Relaxed structures: I41/amd Sn(110) on R-3m Y2C(0001)

8 cells of Sn(110) on 9 of Y2C(0001), with [001] along [10-10]; the film is strained by −1.6% and −1.8% in the plane and +1.4% along its normal. The learned potential PET-MAD placed the film on the substrate, for up to three pairs of terminations. DFT then relaxed up to 6 Å on each side of the interface, with the rest of the substrate held and the rest of the film rigid, and the same atoms of each slab alone.

The interface (C18Sn48Y36), relaxed in r2SCAN+rVV10:
102
Lattice="0 6.253 0 -16.2458 -3.1265 0 0 0 35.84" pbc="T T F"
Y -16.229 -1.03 7.022
Y -12.618 -1.03 7.022
Y -9.008 -1.03 7.022
Y -5.398 -1.03 7.022
Y -14.424 2.097 7.022
Y -10.813 2.097 7.022
Y -7.203 2.097 7.022
Y -3.593 2.097 7.022
Y -1.788 5.223 7.022
C -14.426 -2.07 8.316
C -10.816 -2.07 8.316
C -16.231 1.056 8.316
C -12.621 1.056 8.316
C -9.011 1.056 8.316
C -5.401 1.056 8.316
C -1.791 1.056 8.316
C -7.206 4.183 8.316
C -3.596 4.183 8.316
Y -16.226 -3.114 9.7
Y -14.421 0.013 9.7
Y -10.811 0.013 9.7
Y -7.201 0.013 9.7
Y -3.59 0.013 9.7
Y -12.616 3.139 9.7
Y -9.006 3.139 9.7
Y -5.396 3.139 9.7
Y -1.785 3.139 9.7
Y -14.445 -2.097 13.056
Y -5.417 1.037 13.095
Y -1.797 1.042 13.08
Y -12.631 1.06 13.053
Y -9.006 1.073 13.093
Y -10.809 4.161 13.056
Y -7.214 4.17 13.096
Y -3.603 4.162 13.088
Y 0.002 4.193 13.086
C -16.233 -3.121 14.432
C -14.428 0.016 14.408
C -10.837 0.022 14.398
C -3.614 -0.022 14.401
C -12.629 3.105 14.371
C -9.03 3.137 14.44
C -5.409 3.106 14.419
C -1.803 3.135 14.436
C -7.215 0.012 14.455
Y -12.636 -1.057 15.648
Y -16.215 -0.988 15.711
Y -9.045 -0.984 15.711
Y -3.575 2.035 15.751
Y -14.431 2.094 15.816
Y -10.839 2.082 15.795
Y -7.191 2.13 15.825
Y -5.435 5.171 15.77
Y -1.815 5.248 15.79
Sn -8.721 0.884 18.324
Sn -12.688 3.466 18.323
Sn -0.284 4.059 18.339
Sn -4.271 0.2 18.372
Sn -12.528 0.356 18.394
Sn -0.839 0.871 18.358
Sn -4.67 3.286 18.422
Sn -8.278 4.052 18.436
Sn -14.699 -1.178 20.291
Sn -14.575 1.974 20.281
Sn -6.605 2.02 20.331
Sn -6.404 -1.002 20.414
Sn -2.422 3.622 20.37
Sn -10.571 3.71 20.367
Sn -10.546 0.569 20.531
Sn -2.503 0.481 20.659
Sn -12.613 -1.761 22.564
Sn -8.522 -0.349 22.598
Sn -12.633 1.37 22.572
Sn -4.532 1.436 22.621
Sn -8.536 2.835 22.56
Sn -0.42 2.792 22.571
Sn -4.479 4.455 22.588
Sn -0.366 5.878 22.585
Sn -14.637 -2.596 24.655
Sn -10.576 -1.033 24.655
Sn -14.637 0.53 24.655
Sn -6.515 0.53 24.655
Sn -10.576 2.094 24.655
Sn -2.453 2.094 24.655
Sn -6.515 3.657 24.655
Sn -2.453 5.22 24.655
Sn -12.605 -0.262 26.813
Sn -4.482 -0.262 26.813
Sn -8.544 1.301 26.813
Sn -0.421 1.301 26.813
Sn -12.605 2.864 26.813
Sn -4.482 2.864 26.813
Sn -8.544 4.427 26.813
Sn -0.421 4.427 26.813
Sn -14.637 -1.04 28.84
Sn -6.514 -1.04 28.84
Sn -10.576 0.523 28.84
Sn -2.453 0.523 28.84
Sn -14.637 2.086 28.84
Sn -6.514 2.087 28.84
Sn -10.576 3.65 28.84
Sn -2.453 3.65 28.84

The strained slab of I41/amd Sn(110) alone (Sn48), relaxed in r2SCAN+rVV10:
48
Lattice="0 6.253 0 -16.2458 -3.1265 0 0 0 24" pbc="T T F"
Sn -8.831 -1.221 6.738
Sn -12.892 0.342 6.739
Sn -4.77 0.344 6.738
Sn -8.831 1.906 6.737
Sn -0.707 1.907 6.738
Sn -12.892 3.469 6.738
Sn -4.771 3.471 6.738
Sn -0.708 5.033 6.738
Sn -14.756 -1.093 8.713
Sn -6.634 -1.091 8.713
Sn -10.695 0.471 8.713
Sn -2.572 0.47 8.713
Sn -14.756 2.033 8.713
Sn -6.634 2.035 8.713
Sn -10.695 3.598 8.713
Sn -2.572 3.596 8.713
Sn -12.711 -1.389 10.946
Sn -8.65 0.176 10.946
Sn -0.527 0.178 10.946
Sn -12.71 1.737 10.945
Sn -4.588 1.742 10.945
Sn -8.649 3.302 10.945
Sn -0.527 3.304 10.946
Sn -4.589 4.868 10.946
Sn -14.615 -2.606 13.02
Sn -10.554 -1.043 13.02
Sn -14.615 0.52 13.02
Sn -6.492 0.52 13.02
Sn -10.554 2.083 13.02
Sn -2.431 2.083 13.02
Sn -6.492 3.647 13.02
Sn -2.431 5.21 13.02
Sn -12.583 -0.273 15.177
Sn -4.46 -0.273 15.177
Sn -8.521 1.291 15.177
Sn -0.398 1.291 15.177
Sn -12.583 2.854 15.177
Sn -4.46 2.854 15.177
Sn -8.521 4.417 15.177
Sn -0.398 4.417 15.177
Sn -14.615 -1.05 17.204
Sn -6.492 -1.05 17.204
Sn -10.553 0.513 17.204
Sn -2.43 0.513 17.204
Sn -14.615 2.076 17.204
Sn -6.492 2.076 17.204
Sn -10.553 3.64 17.204
Sn -2.43 3.64 17.204
